Relaxed structures from a DFT study of these cases:
- an O vacancy with added N near the interface of orthorhombic Hf0.5Zr0.5O2(100) on amorphous SiO2
- an O vacancy near the interface of orthorhombic Hf0.5Zr0.5O2(100) on amorphous SiO2

They can include metastable forms and reference structures, such as a clean host or a free molecule. Learned potentials proposed many of the starting structures, and made any amorphous part.

A periodic cell (Hf25NO173Si37Zr25, charge -2, net moment 1 μB), relaxed in r2SCAN:
261
Lattice="11.3069 0 0 0.0483 11.343 0 0 0 25.8547" pbc="T T T"
O 2.876 5.99 0.138
O 9.683 7.981 0.062
O 11.193 10.254 0.051
O 6.743 1.015 0.192
O 9.313 1.862 0.248
O 4.937 7.614 0.221
O 0.36 6.796 0.308
O 7.269 8.8 0.259
O 4.862 4.08 0.368
O 2.452 10.913 0.381
Zr 9.12 4.108 0.912
Zr 2.405 1.848 0.973
Hf 1.094 4.995 0.986
Hf 3.559 9.296 1.079
Zr 11.27 8.598 1.233
Zr 4.63 5.789 1.294
Zr 6.845 10.622 1.327
Hf 10.462 0.629 1.45
Hf 5.903 2.764 1.367
Hf 8.207 7.341 1.471
O 8.822 10.772 1.744
O 4.237 1.588 1.777
O 10.948 3.631 1.782
O 6.584 6.162 1.797
O 1.862 8.438 1.869
O 7.675 3.308 2.424
O 5.258 10.091 2.402
O 0.942 1.09 2.466
O 2.032 3.408 2.451
O 9.009 5.518 2.49
O 3.147 5.59 2.635
O 9.884 7.944 2.613
O 4.158 7.904 2.665
O 11.038 10.248 2.699
O 6.467 1.011 2.765
O 0.667 6.135 2.924
O 7.438 8.847 2.901
O 5.245 4.063 2.954
O 2.991 10.723 3.039
O 9.779 1.632 3.115
Zr 4.582 0.511 3.629
Zr 0.248 2.87 3.623
Zr 7.098 5.173 3.622
Zr 2.411 7.337 3.627
Zr 9.26 9.737 3.733
Hf 7.928 1.848 4.03
Hf 3.429 4.093 4.015
Hf 10.256 6.322 4.023
Hf 5.643 8.591 3.976
Hf 1.249 10.899 3.999
O 3.485 2.002 4.449
O 10.332 4.241 4.515
O 5.779 6.553 4.483
O 1.227 8.805 4.494
O 8.093 11.135 4.544
O 0.502 1.301 5.036
O 5.066 10.35 5.04
O 7.292 3.58 5.09
O 2.747 5.828 5.115
O 9.547 8.128 5.081
O 1.675 3.574 5.235
O 6.171 1.316 5.341
O 8.507 5.83 5.258
O 3.915 8.11 5.267
O 10.717 10.403 5.283
O 4.668 4.26 5.719
O 0.181 6.542 5.707
O 6.96 8.822 5.669
O 2.476 11.098 5.723
O 9.164 2.027 5.761
Zr 2.309 1.827 6.295
Zr 9.101 4.087 6.317
Zr 4.577 6.361 6.277
Zr 0.067 8.645 6.281
Zr 6.848 10.915 6.303
Hf 10.363 0.652 6.622
Hf 8.121 7.441 6.604
Hf 3.651 9.698 6.628
Hf 5.862 2.904 6.67
Hf 1.36 5.153 6.657
O 6.431 6.236 7.114
O 1.923 8.575 7.134
O 4.136 1.751 7.179
O 10.951 3.99 7.171
O 8.681 10.841 7.167
O 0.828 1.148 7.602
O 3.133 5.683 7.693
O 9.892 7.967 7.658
O 5.407 10.249 7.673
O 7.626 3.45 7.75
O 11.035 10.237 7.838
O 1.992 3.416 7.937
O 8.775 5.708 7.869
O 4.28 8.001 7.878
O 6.513 1.19 7.985
O 0.745 6.282 8.347
O 7.51 8.573 8.338
O 9.757 1.762 8.426
O 5.234 3.979 8.432
O 3.062 10.829 8.385
Zr 6.94 5.239 8.933
Zr 2.506 7.442 8.888
Zr 9.21 9.771 8.907
Zr 4.729 0.677 8.996
Zr 0.184 2.906 8.965
Hf 10.209 6.447 9.197
Hf 1.215 10.845 9.156
Hf 5.7 8.74 9.306
Hf 7.925 1.942 9.366
Hf 3.417 4.037 9.374
O 5.699 6.638 9.7
O 1.205 8.782 9.655
O 10.297 4.374 9.823
O 8.187 11.267 9.91
O 3.513 2.005 9.958
O 0.606 1.227 10.102
O 2.73 5.848 10.278
O 9.601 8.181 10.255
O 5.143 10.488 10.283
O 7.292 3.731 10.445
O 8.416 5.998 10.427
O 10.707 10.411 10.376
O 1.581 3.581 10.633
O 3.892 8.231 10.56
O 6.178 1.489 10.661
O 11.316 6.565 11.029
O 7.014 8.961 10.97
O 9.161 2.221 11.136
O 4.655 4.32 11.078
O 2.253 10.845 11.133
Zr 9.065 4.29 11.513
Zr 4.46 6.431 11.464
Zr 0.143 8.694 11.458
Zr 2.094 1.57 11.604
Hf 10.112 0.488 11.719
Zr 6.785 10.992 11.698
Hf 8.247 7.576 11.848
Hf 1.241 5.295 11.891
Hf 5.912 3.073 12.133
O 6.394 6.394 12.18
O 1.846 8.261 12.307
Hf 3.367 9.552 12.299
O 10.875 4.053 12.555
O 8.508 11.158 12.577
N 0.328 1.454 12.689
O 3.019 5.862 12.866
O 9.907 8.154 12.916
O 3.513 1.055 12.976
O 8.783 5.83 13.018
O 10.995 10.283 12.95
O 5.18 10.42 13.116
O 6.123 1.302 13.18
O 4.634 7.78 13.207
O 1.922 3.405 13.283
O 7.463 3.824 13.273
Si 0.305 2.9 13.439
O 4.573 3.486 13.629
Si 6.121 7.268 13.588
O 7.309 8.312 13.556
Si 4.814 0.542 13.793
O 0.809 5.939 13.814
Si 10.346 9.264 14.03
Si 7.822 5.177 14.167
O 2.701 9.92 14.175
Si 3.178 3.59 14.394
Si 2.291 6.191 14.352
O 6.503 6.055 14.647
O 0.308 8.745 14.878
O 11.125 2.866 14.951
O 9.206 9.607 15.135
O 2.919 4.962 15.213
O 2.561 7.51 15.23
Si 1.886 8.989 15.188
O 4.756 0.707 15.429
O 2.862 2.42 15.486
O 8.707 5.01 15.515
O 0.372 0.361 15.979
Si 11.107 1.852 16.196
Si 4.093 1.872 16.367
O 9.545 7.377 16.498
O 9.542 1.66 16.583
O 5.065 3.178 16.565
Si 9.231 8.969 16.634
Si 9.424 5.786 16.75
O 1.798 9.623 16.708
O 10.818 5.034 17.103
Si 0.551 10.558 17.141
O 0.574 2.649 17.378
O 7.504 3.089 17.362
O 7.8 9.162 17.435
O 10.453 9.742 17.395
Si 6.04 3.588 17.782
O 3.652 1.438 17.879
Si 8.726 2.189 17.863
O 8.632 5.579 18.131
Si 11.099 3.826 18.161
O 6.09 5.165 18.188
O 0.789 0.042 18.511
O 8.135 0.922 18.661
O 9.745 3.108 18.741
Si 7.087 8.923 18.898
Si 7.341 5.818 19.029
O 5.564 2.739 19.074
O 5.471 9.059 19.179
Si 4.234 1.859 19.349
O 7.327 7.392 19.316
O 0.675 4.34 19.385
O 1.309 6.911 19.705
O 7.788 9.968 19.914
Si 8.456 0.067 19.988
O 0.594 9.388 20.033
Si 0.323 10.963 19.983
O 4.664 0.523 20.126
O 10.071 11.22 20.156
O 3.293 2.676 20.407
O 7.48 5.068 20.446
Si 1.173 5.455 20.407
O 3.107 8.738 20.439
Si 1.566 8.253 20.581
Si 4.715 8.797 20.617
O 2.637 5.11 20.963
O 0.999 0.442 21.15
O 7.957 0.91 21.246
O 5.087 4.367 21.221
O 5.224 7.446 21.351
Si 3.575 3.912 21.459
Si 4.678 0.164 21.712
Si 6.59 4.62 21.718
O 0.172 5.566 21.676
O 5.107 9.948 21.693
O 1.052 7.985 22.097
O 7.233 3.263 22.284
O 3.256 0.383 22.381
Si 7.226 1.665 22.439
O 5.72 1.091 22.523
Si 1.69 0.651 22.585
O 6.515 5.774 22.849
Si 0.448 6.663 22.849
Si 5.475 7.021 22.904
O 3.387 3.667 23.049
O 1.405 2.141 23.147
O 4.09 6.665 23.63
O 10.401 6.82 23.701
O 1.216 10.921 23.687
O 8.058 1.36 23.789
O 1.627 6.23 23.837
O 6.171 8.221 23.753
Si 2.509 2.85 24.157
Si 2.839 6.947 24.666
O 3.3 1.716 24.964
O 2.683 8.479 25.14
Si 7.909 1.862 25.302
Si 10.185 6.461 25.294
Si 5.885 8.648 25.275
Si 1.14 11.087 25.284
O 1.87 3.587 25.497
O 10.7 4.818 25.524
O 7.413 3.368 25.633
O 5.214 10.075 25.648
O 0.595 1.219 25.784
O 8.631 5.898 25.779

A periodic cell (Hf25NO173Si37Zr25, charge -1), relaxed in r2SCAN:
261
Lattice="11.3069 0 0 0.0483 11.343 0 0 0 25.8547" pbc="T T T"
O 9.679 8.002 0.017
O 11.183 10.276 0.035
O 6.726 1.073 0.156
O 2.871 6.017 0.168
O 4.937 7.657 0.235
O 9.302 1.886 0.276
O 0.34 6.793 0.322
O 7.257 8.849 0.257
O 4.874 4.128 0.397
O 2.439 10.932 0.378
Zr 2.412 1.852 0.965
Zr 9.106 4.131 0.951
Hf 1.089 4.987 0.965
Hf 3.551 9.322 1.091
Zr 11.291 8.617 1.204
Zr 4.641 5.846 1.309
Zr 6.832 10.705 1.284
Hf 10.458 0.621 1.443
Hf 5.903 2.788 1.36
Hf 8.225 7.409 1.411
O 8.795 10.747 1.736
O 4.247 1.601 1.773
O 10.911 3.689 1.821
O 6.594 6.202 1.855
O 1.859 8.449 1.883
O 7.683 3.327 2.425
O 2.02 3.421 2.438
O 5.317 10.089 2.412
O 0.936 1.096 2.461
O 8.894 5.618 2.582
O 9.909 7.934 2.569
O 6.476 1.032 2.741
O 3.195 5.592 2.665
O 4.157 7.923 2.668
O 11.033 10.247 2.689
O 0.694 6.126 2.932
O 5.282 4.043 2.995
O 7.481 8.683 2.967
O 3.009 10.724 3.017
O 9.779 1.627 3.106
Zr 4.597 0.517 3.633
Zr 0.256 2.863 3.628
Zr 2.422 7.337 3.64
Zr 7.06 5.125 3.662
Zr 9.269 9.706 3.741
Hf 7.942 1.823 4.028
Hf 3.425 4.089 4.03
Hf 10.303 6.309 4.028
Hf 5.649 8.598 3.978
Hf 1.256 10.892 3.992
O 3.485 1.996 4.442
O 10.323 4.247 4.509
O 5.819 6.537 4.462
O 1.236 8.802 4.495
O 8.081 11.109 4.516
O 0.501 1.292 5.03
O 5.06 10.347 5.038
O 7.288 3.567 5.062
O 2.749 5.823 5.128
O 9.566 8.102 5.066
O 1.673 3.566 5.229
O 8.47 5.838 5.223
O 6.175 1.306 5.329
O 3.941 8.089 5.269
O 10.716 10.392 5.274
O 4.677 4.258 5.715
O 0.185 6.53 5.716
O 6.958 8.817 5.676
O 2.476 11.088 5.711
O 9.16 2.022 5.754
Zr 2.305 1.814 6.3
Zr 9.101 4.091 6.318
Zr 4.571 6.355 6.306
Zr 0.072 8.643 6.292
Zr 6.846 10.905 6.31
Hf 10.361 0.644 6.626
Hf 8.119 7.437 6.612
Hf 3.651 9.69 6.634
Hf 5.851 2.885 6.681
Hf 1.364 5.142 6.674
O 6.43 6.231 7.106
O 1.928 8.56 7.127
O 4.134 1.739 7.172
O 10.945 3.979 7.16
O 8.682 10.829 7.154
O 0.829 1.138 7.599
O 7.623 3.441 7.729
O 3.142 5.672 7.698
O 9.895 7.959 7.651
O 5.409 10.237 7.673
O 11.037 10.23 7.833
O 1.99 3.408 7.933
O 8.778 5.699 7.852
O 4.281 7.988 7.874
O 6.51 1.18 7.977
O 0.749 6.269 8.347
O 7.511 8.56 8.333
O 9.755 1.751 8.416
O 5.232 3.964 8.427
O 3.061 10.818 8.376
Zr 6.941 5.226 8.938
Zr 2.508 7.436 8.902
Zr 9.21 9.761 8.912
Zr 4.731 0.663 9.005
Zr 0.183 2.895 8.971
Hf 10.21 6.435 9.2
Hf 1.217 10.836 9.164
Hf 5.703 8.727 9.312
Hf 7.926 1.928 9.368
Hf 3.417 4.022 9.387
O 1.2 8.773 9.646
O 5.699 6.622 9.691
O 10.295 4.363 9.814
O 8.182 11.255 9.897
O 3.51 1.99 9.953
O 0.601 1.219 10.102
O 9.601 8.171 10.248
O 2.728 5.837 10.278
O 5.138 10.475 10.284
O 7.295 3.718 10.434
O 8.416 5.986 10.418
O 10.705 10.401 10.374
O 1.583 3.569 10.629
O 3.893 8.218 10.55
O 6.177 1.476 10.656
O 11.313 6.553 11.025
O 7.017 8.951 10.96
O 9.162 2.208 11.128
O 4.658 4.309 11.074
O 2.25 10.833 11.128
Zr 9.064 4.279 11.514
Zr 4.457 6.421 11.467
Zr 0.143 8.684 11.462
Zr 2.094 1.557 11.612
Hf 10.117 0.478 11.723
Zr 6.781 10.98 11.704
Hf 8.248 7.566 11.849
Hf 1.239 5.286 11.897
Hf 5.911 3.061 12.143
O 6.392 6.389 12.172
O 1.851 8.246 12.293
Hf 3.368 9.544 12.307
O 10.874 4.041 12.55
O 8.507 11.147 12.569
N 0.33 1.444 12.69
O 3.022 5.851 12.867
O 9.907 8.145 12.913
O 10.994 10.27 12.948
O 3.516 1.036 12.973
O 8.781 5.82 13.011
O 5.185 10.409 13.12
O 6.124 1.29 13.178
O 4.633 7.776 13.198
O 1.921 3.394 13.282
O 7.465 3.818 13.267
Si 0.304 2.89 13.443
O 7.308 8.307 13.546
O 4.569 3.473 13.624
Si 6.12 7.262 13.584
Si 4.816 0.531 13.799
O 0.811 5.928 13.812
Si 10.345 9.254 14.034
Si 7.823 5.171 14.168
O 2.697 9.908 14.169
Si 3.177 3.577 14.398
Si 2.294 6.18 14.355
O 6.501 6.048 14.639
O 0.31 8.728 14.87
O 11.123 2.857 14.952
O 9.207 9.603 15.135
O 2.919 4.949 15.213
O 2.567 7.5 15.226
Si 1.885 8.976 15.19
O 4.761 0.701 15.431
O 2.863 2.405 15.485
O 8.708 5.011 15.513
O 0.372 0.355 15.98
Si 11.103 1.845 16.2
Si 4.096 1.867 16.372
O 9.541 7.377 16.493
O 9.538 1.654 16.581
O 5.061 3.18 16.563
Si 9.229 8.969 16.638
O 1.8 9.613 16.704
Si 9.423 5.787 16.751
O 10.816 5.032 17.1
Si 0.555 10.551 17.141
O 7.502 3.097 17.347
O 0.571 2.644 17.38
O 7.802 9.167 17.441
O 10.457 9.736 17.394
Si 6.04 3.598 17.776
O 3.662 1.432 17.884
Si 8.718 2.193 17.856
O 8.632 5.587 18.133
Si 11.095 3.824 18.159
O 6.092 5.173 18.186
O 0.806 0.027 18.512
O 8.117 0.93 18.654
O 9.738 3.109 18.736
Si 7.086 8.932 18.904
Si 7.34 5.827 19.03
O 5.568 2.752 19.072
O 5.469 9.072 19.187
O 7.323 7.401 19.322
Si 4.244 1.866 19.351
O 0.67 4.338 19.383
O 1.289 6.917 19.705
O 7.788 9.98 19.92
Si 8.453 0.081 19.98
Si 0.321 10.969 19.981
O 4.686 0.54 20.139
O 0.571 9.392 20.065
O 10.071 11.248 20.138
O 3.296 2.683 20.404
Si 1.169 5.457 20.399
O 3.095 8.745 20.427
O 7.48 5.082 20.451
Si 1.557 8.256 20.583
Si 4.702 8.807 20.615
O 2.637 5.123 20.953
O 1.003 0.455 21.141
O 7.966 0.931 21.241
O 5.084 4.386 21.217
Si 3.574 3.925 21.447
O 5.204 7.455 21.359
Si 4.686 0.174 21.721
Si 6.585 4.637 21.718
O 0.181 5.552 21.682
O 5.085 9.951 21.703
O 1.07 7.972 22.108
O 7.217 3.278 22.293
O 3.264 0.418 22.387
Si 7.234 1.68 22.434
O 5.741 1.077 22.547
Si 1.694 0.667 22.571
Si 0.454 6.653 22.847
O 6.502 5.788 22.857
Si 5.464 7.036 22.907
O 3.385 3.682 23.043
O 1.401 2.151 23.15
O 4.085 6.69 23.658
O 10.399 6.803 23.695
O 1.22 10.937 23.678
O 8.088 1.396 23.784
O 6.164 8.239 23.758
O 1.617 6.23 23.867
Si 2.51 2.863 24.143
Si 2.827 6.962 24.681
O 3.305 1.738 24.968
O 2.66 8.492 25.167
Si 7.923 1.91 25.285
Si 10.188 6.459 25.283
Si 5.87 8.689 25.268
Si 1.133 11.111 25.269
O 1.869 3.599 25.491
O 10.683 4.812 25.525
O 7.434 3.414 25.634
O 5.199 10.116 25.644
O 0.585 1.238 25.785
O 8.636 5.912 25.817

A periodic cell (Hf25NO173Si37Zr25, net moment 1 μB), relaxed in r2SCAN:
261
Lattice="11.3069 0 0 0.0483 11.343 0 0 0 25.8547" pbc="T T T"
O 9.681 8.006 0.012
O 11.182 10.286 0.035
O 6.728 1.079 0.16
O 2.871 6.02 0.174
O 4.939 7.662 0.231
O 9.304 1.893 0.285
O 0.336 6.791 0.325
O 7.259 8.85 0.255
O 4.874 4.126 0.404
O 2.441 10.931 0.375
Zr 9.11 4.133 0.948
Hf 1.088 4.984 0.949
Zr 2.419 1.855 0.957
Hf 3.552 9.314 1.066
Zr 11.293 8.622 1.193
Zr 4.644 5.85 1.301
Zr 6.833 10.705 1.275
Hf 10.463 0.625 1.439
Hf 5.909 2.789 1.361
Hf 8.229 7.412 1.405
O 8.798 10.75 1.741
O 4.253 1.603 1.776
O 10.915 3.694 1.825
O 6.596 6.207 1.858
O 1.86 8.454 1.884
O 7.689 3.332 2.43
O 2.027 3.427 2.441
O 5.32 10.096 2.406
O 0.939 1.102 2.462
O 8.898 5.622 2.584
O 9.914 7.939 2.564
O 6.485 1.034 2.746
O 3.212 5.598 2.674
O 4.161 7.93 2.661
O 11.039 10.249 2.689
O 0.703 6.131 2.938
O 5.29 4.039 3.006
O 7.486 8.687 2.968
O 3.012 10.733 3.025
O 9.786 1.63 3.112
Zr 4.599 0.52 3.623
Zr 0.263 2.868 3.621
Zr 2.425 7.341 3.626
Zr 7.063 5.129 3.655
Zr 9.272 9.711 3.728
Hf 7.949 1.828 4.024
Hf 3.43 4.092 4.027
Hf 10.309 6.314 4.018
Hf 5.651 8.603 3.965
Hf 1.259 10.898 3.985
O 3.493 2 4.453
O 10.33 4.252 4.514
O 5.822 6.543 4.467
O 1.243 8.807 4.499
O 8.093 11.114 4.527
O 0.509 1.297 5.033
O 5.067 10.351 5.034
O 7.297 3.571 5.066
O 2.754 5.828 5.134
O 9.573 8.106 5.063
O 1.679 3.57 5.236
O 8.472 5.845 5.223
O 6.183 1.31 5.338
O 3.944 8.096 5.265
O 10.716 10.399 5.276
O 4.687 4.265 5.72
O 0.186 6.534 5.722
O 6.965 8.823 5.677
O 2.478 11.094 5.716
O 9.167 2.03 5.763
Zr 2.31 1.816 6.293
Zr 9.111 4.099 6.306
Zr 4.577 6.361 6.292
Zr 0.08 8.646 6.278
Zr 6.856 10.904 6.296
Hf 10.369 0.649 6.616
Hf 8.127 7.442 6.598
Hf 3.655 9.694 6.619
Hf 5.864 2.894 6.669
Hf 1.369 5.149 6.667
O 6.436 6.245 7.11
O 1.932 8.567 7.132
O 4.145 1.749 7.182
O 10.954 3.987 7.166
O 8.685 10.847 7.179
O 0.827 1.145 7.599
O 7.63 3.448 7.732
O 3.151 5.672 7.706
O 9.897 7.971 7.654
O 5.409 10.246 7.665
O 11.046 10.232 7.832
O 2 3.409 7.944
O 8.787 5.706 7.852
O 4.284 7.995 7.871
O 6.535 1.171 7.987
O 7.518 8.579 8.335
O 9.767 1.764 8.437
O 5.243 3.97 8.427
O 0.754 6.277 8.354
O 3.066 10.832 8.375
Zr 6.946 5.24 8.923
Zr 2.51 7.45 8.893
Zr 9.23 9.757 8.893
Zr 4.748 0.662 8.971
Zr 0.183 2.907 8.962
Hf 10.213 6.444 9.196
Hf 1.223 10.848 9.155
Hf 5.705 8.723 9.297
Hf 7.931 1.951 9.363
Hf 3.428 4.059 9.361
O 5.697 6.628 9.691
O 1.21 8.786 9.659
O 10.305 4.374 9.833
O 3.54 1.998 9.978
O 8.286 11.29 9.995
O 0.665 1.249 10.098
O 2.731 5.847 10.274
O 9.604 8.181 10.25
O 5.146 10.479 10.265
O 7.297 3.73 10.427
O 8.412 6.003 10.416
O 10.723 10.406 10.371
O 6.185 1.478 10.645
O 1.607 3.573 10.645
O 3.892 8.224 10.558
O 11.316 6.572 11.031
O 7.007 8.961 10.958
O 4.661 4.318 11.067
O 2.281 10.854 11.13
O 9.14 2.226 11.158
Zr 2.193 1.566 11.535
Zr 9.042 4.304 11.512
Zr 4.463 6.426 11.465
Zr 0.142 8.693 11.461
Hf 9.913 0.4 11.677
Zr 6.715 10.978 11.7
Hf 1.246 5.293 11.869
Hf 8.241 7.588 11.854
Hf 5.912 3.073 12.132
O 6.395 6.398 12.174
O 1.833 8.252 12.309
Hf 3.363 9.525 12.322
O 10.877 4.016 12.529
N 0.212 1.474 12.598
O 8.422 11.079 12.643
O 3.013 5.845 12.856
O 9.897 8.221 12.901
O 3.469 1.02 13.004
O 8.792 5.837 13.014
O 10.968 10.373 12.973
O 5.162 10.413 13.12
O 6.08 1.294 13.16
O 4.628 7.775 13.2
O 1.908 3.335 13.295
O 7.464 3.835 13.252
Si 0.292 2.923 13.464
O 4.549 3.457 13.603
Si 6.116 7.265 13.591
O 7.301 8.314 13.551
Si 4.793 0.53 13.816
O 0.8 5.879 13.798
Si 10.334 9.313 14.045
Si 7.825 5.181 14.169
O 2.704 9.897 14.183
Si 2.279 6.154 14.347
Si 3.175 3.548 14.408
O 6.5 6.049 14.639
O 0.309 8.752 14.839
O 11.108 2.746 14.943
O 2.906 4.926 15.204
O 2.542 7.476 15.21
Si 1.881 8.96 15.193
O 9.204 9.623 15.159
O 4.76 0.692 15.441
O 2.862 2.381 15.496
O 8.709 4.997 15.506
O 0.373 0.309 15.996
Si 11.089 1.786 16.241
Si 4.098 1.856 16.392
O 9.539 7.365 16.466
O 9.526 1.604 16.61
O 5.054 3.176 16.559
Si 9.423 5.778 16.747
Si 9.227 8.954 16.65
O 1.803 9.569 16.712
O 10.812 5.008 17.079
Si 0.563 10.505 17.164
O 7.498 3.092 17.328
O 0.56 2.624 17.383
O 7.802 9.149 17.449
O 10.466 9.695 17.412
Si 6.04 3.599 17.77
O 3.668 1.418 17.898
Si 8.697 2.181 17.868
O 8.638 5.589 18.131
Si 11.083 3.813 18.159
O 6.099 5.173 18.172
O 0.878 11.335 18.52
O 8.07 0.939 18.676
O 9.725 3.102 18.731
Si 7.084 8.922 18.916
Si 7.342 5.821 19.031
O 5.569 2.757 19.067
O 5.468 9.068 19.191
O 7.32 7.391 19.333
Si 4.255 1.863 19.363
O 0.661 4.337 19.374
O 1.274 6.915 19.704
O 7.794 9.968 19.925
Si 8.443 0.076 19.986
Si 0.315 10.963 19.989
O 0.544 9.385 20.101
O 10.068 11.27 20.096
O 4.713 0.545 20.152
O 3.297 2.677 20.405
O 7.481 5.062 20.444
Si 1.161 5.452 20.394
O 3.084 8.746 20.413
Si 1.551 8.25 20.588
Si 4.691 8.802 20.614
O 2.632 5.118 20.942
O 0.989 0.46 21.145
O 5.082 4.386 21.21
O 7.971 0.907 21.263
Si 3.572 3.925 21.441
O 5.187 7.447 21.356
Si 4.689 0.167 21.732
Si 6.583 4.626 21.712
O 0.179 5.54 21.682
O 5.069 9.941 21.709
O 1.091 7.952 22.118
O 7.207 3.264 22.29
O 3.261 0.424 22.38
Si 7.233 1.668 22.444
Si 1.691 0.669 22.568
O 5.745 1.056 22.572
O 6.502 5.781 22.849
Si 0.457 6.637 22.848
Si 5.462 7.027 22.901
O 3.386 3.685 23.039
O 1.399 2.152 23.153
O 4.086 6.681 23.662
O 10.402 6.799 23.692
O 1.221 10.938 23.677
O 8.097 1.4 23.791
O 6.167 8.229 23.752
O 1.612 6.209 23.878
Si 2.512 2.865 24.136
Si 2.825 6.952 24.676
O 3.308 1.742 24.966
O 2.655 8.485 25.165
Si 7.926 1.914 25.288
Si 10.188 6.461 25.278
Si 5.876 8.688 25.256
Si 1.134 11.116 25.265
O 1.873 3.599 25.489
O 10.682 4.81 25.522
O 7.435 3.418 25.64
O 5.204 10.116 25.634
O 0.589 1.242 25.787
O 8.638 5.915 25.819
